Relaxed structures from a DFT study of NiCp2 adsorbed on bare W(110)

They can include metastable forms and reference structures, such as a clean host or a free molecule. Learned potentials proposed many of the starting structures, and made any amorphous part.

A slab (C10H10NiW64), relaxed in r2SCAN+rVV10 with the first 32 atoms held:
85
Lattice="10.9511 0 0 -3.6504 10.3248 0 0 0 28" pbc="T T F"
W 0.913 1.291 5
W 3.65 1.291 5
W 6.388 1.291 5
W 9.126 1.291 5
W 0 3.872 5
W 2.738 3.872 5
W 5.476 3.872 5
W 8.213 3.872 5
W -0.913 6.453 5
W 1.825 6.453 5
W 4.563 6.453 5
W 7.301 6.453 5
W -1.825 9.034 5
W 0.913 9.034 5
W 3.65 9.034 5
W 6.388 9.034 5
W 0 0 7.235
W 2.738 0 7.235
W 5.476 0 7.235
W 8.213 0 7.235
W -0.913 2.581 7.235
W 1.825 2.581 7.235
W 4.563 2.581 7.235
W 7.301 2.581 7.235
W -1.825 5.162 7.235
W 0.913 5.162 7.235
W 3.65 5.162 7.235
W 6.388 5.162 7.235
W -2.738 7.744 7.235
W 0 7.744 7.235
W 2.738 7.744 7.235
W 5.476 7.744 7.235
W 1.82 6.424 9.438
W 7.302 6.48 9.447
W 0.915 1.291 9.475
W 3.67 1.259 9.486
W 6.388 1.29 9.542
W 9.118 1.32 9.472
W 2.758 3.848 9.476
W 0.006 3.87 9.471
W 5.483 3.871 9.487
W 8.211 3.899 9.463
W -0.915 6.451 9.471
W 4.569 6.452 9.47
W -1.829 9.037 9.471
W 0.912 9.014 9.464
W 3.637 9.037 9.49
W 6.369 9.054 9.478
W 0.009 0.013 11.629
W -0.886 2.613 11.62
W 1.825 2.571 11.636
W -1.802 5.176 11.628
W 0.93 5.151 11.62
W 3.622 5.174 11.614
W -0.043 7.719 11.619
W 2.689 7.705 11.636
W 5.503 7.749 11.635
W 8.187 7.747 11.623
W -0.923 10.282 11.624
W 7.383 2.655 11.694
W 6.415 5.178 11.707
W 8.259 0.053 11.767
W 4.541 2.542 11.785
W 1.752 10.229 11.766
C 4.746 4.288 13.434
C 4.352 8.741 13.43
Ni 6.407 1.367 13.451
C 2.842 8.641 13.617
H 4.047 5.152 13.659
H 4.985 7.837 13.687
C 6.218 4.469 13.772
C 4.298 3.016 14.036
H 2.448 7.71 14.056
C 4.767 9.975 14.105
H 6.489 5.364 14.344
H 3.277 2.911 14.383
C 2.444 9.855 14.379
H 5.787 10.129 14.428
C 6.592 3.204 14.472
C 7.289 0.211 14.801
C 5.412 2.461 14.777
H 1.533 9.845 14.963
H 7.487 3.174 15.081
H 5.28 1.824 15.645
H 7.389 0.789 15.713

A slab (C10H10NiW64), relaxed in rev-vdW-DF2 with the first 32 atoms held:
85
Lattice="10.9873 0 0 -3.6624 10.3589 0 0 0 28.0924" pbc="T T F"
W 0.916 1.295 5.016
W 3.662 1.295 5.016
W 6.409 1.295 5.016
W 9.156 1.295 5.016
W 0 3.885 5.016
W 2.747 3.885 5.016
W 5.494 3.885 5.016
W 8.24 3.885 5.016
W -0.916 6.474 5.016
W 1.831 6.474 5.016
W 4.578 6.474 5.016
W 7.325 6.474 5.016
W -1.831 9.064 5.016
W 0.916 9.064 5.016
W 3.662 9.064 5.016
W 6.409 9.064 5.016
W 0 0 7.259
W 2.747 0 7.259
W 5.494 0 7.259
W 8.24 0 7.259
W -0.916 2.59 7.259
W 1.831 2.59 7.259
W 4.578 2.59 7.259
W 7.325 2.59 7.259
W -1.831 5.179 7.259
W 0.916 5.179 7.259
W 3.662 5.179 7.259
W 6.409 5.179 7.259
W -2.747 7.77 7.259
W 0 7.77 7.259
W 2.747 7.77 7.259
W 5.494 7.77 7.259
W 0.919 1.295 9.504
W 3.682 1.263 9.517
W 9.148 1.325 9.5
W 0.005 3.883 9.5
W 2.767 3.861 9.504
W 5.499 3.883 9.512
W 8.238 3.913 9.488
W 1.826 6.445 9.466
W -0.918 6.473 9.5
W 4.584 6.472 9.498
W 7.327 6.501 9.474
W 0.916 9.044 9.493
W -1.834 9.066 9.501
W 3.65 9.067 9.516
W 6.389 9.083 9.507
W 6.409 1.294 9.57
W 3.629 5.194 11.646
W 0.009 0.014 11.664
W -0.889 2.624 11.657
W 1.83 2.576 11.666
W 7.411 2.663 11.712
W -1.809 5.195 11.663
W 0.932 5.168 11.656
W 6.437 5.189 11.742
W -0.042 7.745 11.656
W 2.701 7.743 11.67
W 5.522 7.768 11.664
W 8.216 7.774 11.661
W -0.929 10.317 11.664
W 8.281 0.05 11.802
W 4.561 2.554 11.818
W 1.755 10.267 11.793
Ni 6.423 1.384 13.483
C 4.735 4.31 13.485
C 4.372 8.751 13.471
H 4.015 5.172 13.701
H 5.009 7.842 13.73
C 2.862 8.653 13.685
C 6.199 4.525 13.832
C 4.307 3.03 14.089
C 4.81 9.996 14.127
H 2.469 7.73 14.157
H 3.278 2.887 14.421
H 6.449 5.432 14.409
C 2.483 9.885 14.436
C 6.599 3.264 14.529
H 5.839 10.133 14.459
C 7.349 0.216 14.827
C 5.433 2.492 14.83
H 1.571 9.893 15.034
H 7.513 3.234 15.124
H 7.464 0.818 15.731
H 5.314 1.839 15.697

A slab (C10H10NiW64), relaxed in vdW-DF2 with the first 32 atoms held:
85
Lattice="11.2424 0 0 -3.7475 10.5994 0 0 0 28.7448" pbc="T T F"
W 0.937 1.325 5.133
W 3.747 1.325 5.133
W 6.558 1.325 5.133
W 9.369 1.325 5.133
W 0 3.975 5.133
W 2.811 3.975 5.133
W 5.622 3.975 5.133
W 8.431 3.975 5.133
W -0.937 6.625 5.133
W 1.873 6.625 5.133
W 4.684 6.625 5.133
W 7.495 6.625 5.133
W -1.874 9.274 5.133
W 0.937 9.274 5.133
W 3.747 9.274 5.133
W 6.558 9.274 5.133
W 0 0 7.428
W 2.811 0 7.428
W 5.622 0 7.428
W 8.431 0 7.428
W -0.937 2.65 7.428
W 1.873 2.65 7.428
W 4.684 2.65 7.428
W 7.495 2.65 7.428
W -1.874 5.299 7.428
W 0.937 5.299 7.428
W 3.747 5.299 7.428
W 6.558 5.299 7.428
W -2.811 7.95 7.428
W 0 7.95 7.428
W 2.811 7.95 7.428
W 5.622 7.95 7.428
W 0.937 1.325 9.726
W 3.756 1.315 9.732
W 9.36 1.335 9.731
W 0.004 3.979 9.724
W 2.823 3.964 9.73
W 5.625 3.972 9.739
W 8.435 3.994 9.707
W -0.936 6.625 9.732
W 1.88 6.62 9.731
W 4.687 6.623 9.733
W 7.49 6.631 9.73
W -1.877 9.271 9.724
W 0.932 9.258 9.706
W 3.744 9.278 9.737
W 6.545 9.286 9.73
W 6.559 1.325 9.751
W 0.01 0.023 11.92
W 1.868 2.63 11.922
W -0.919 2.681 11.933
W 7.556 2.692 11.947
W -1.861 5.311 11.942
W 3.729 5.286 11.935
W -0.012 7.941 11.942
W -2.806 7.965 11.947
W 5.635 7.966 11.933
W -0.951 10.572 11.936
W 1.816 10.557 11.949
W 0.934 5.285 11.951
W 6.587 5.299 11.981
W 2.782 7.947 11.966
W 8.42 0.03 12.056
W 4.7 2.619 12.051
Ni 6.57 1.324 13.798
H 3.805 5.271 14.198
H 5.598 8.008 14.213
C 4.634 4.553 14.285
C 4.779 8.733 14.325
C 5.03 10.108 14.647
C 4.405 3.189 14.667
C 5.968 4.914 14.716
H 6.385 5.91 14.726
H 6.01 10.554 14.714
H 3.434 2.728 14.754
H 3.018 7.413 14.816
C 3.462 8.398 14.81
C 7.604 0.022 15.307
C 5.599 2.71 15.31
C 6.542 3.788 15.336
C 2.912 9.545 15.405
H 7.529 3.753 15.775
H 1.937 9.601 15.868
H 7.637 0.88 15.965
H 5.604 1.863 15.984
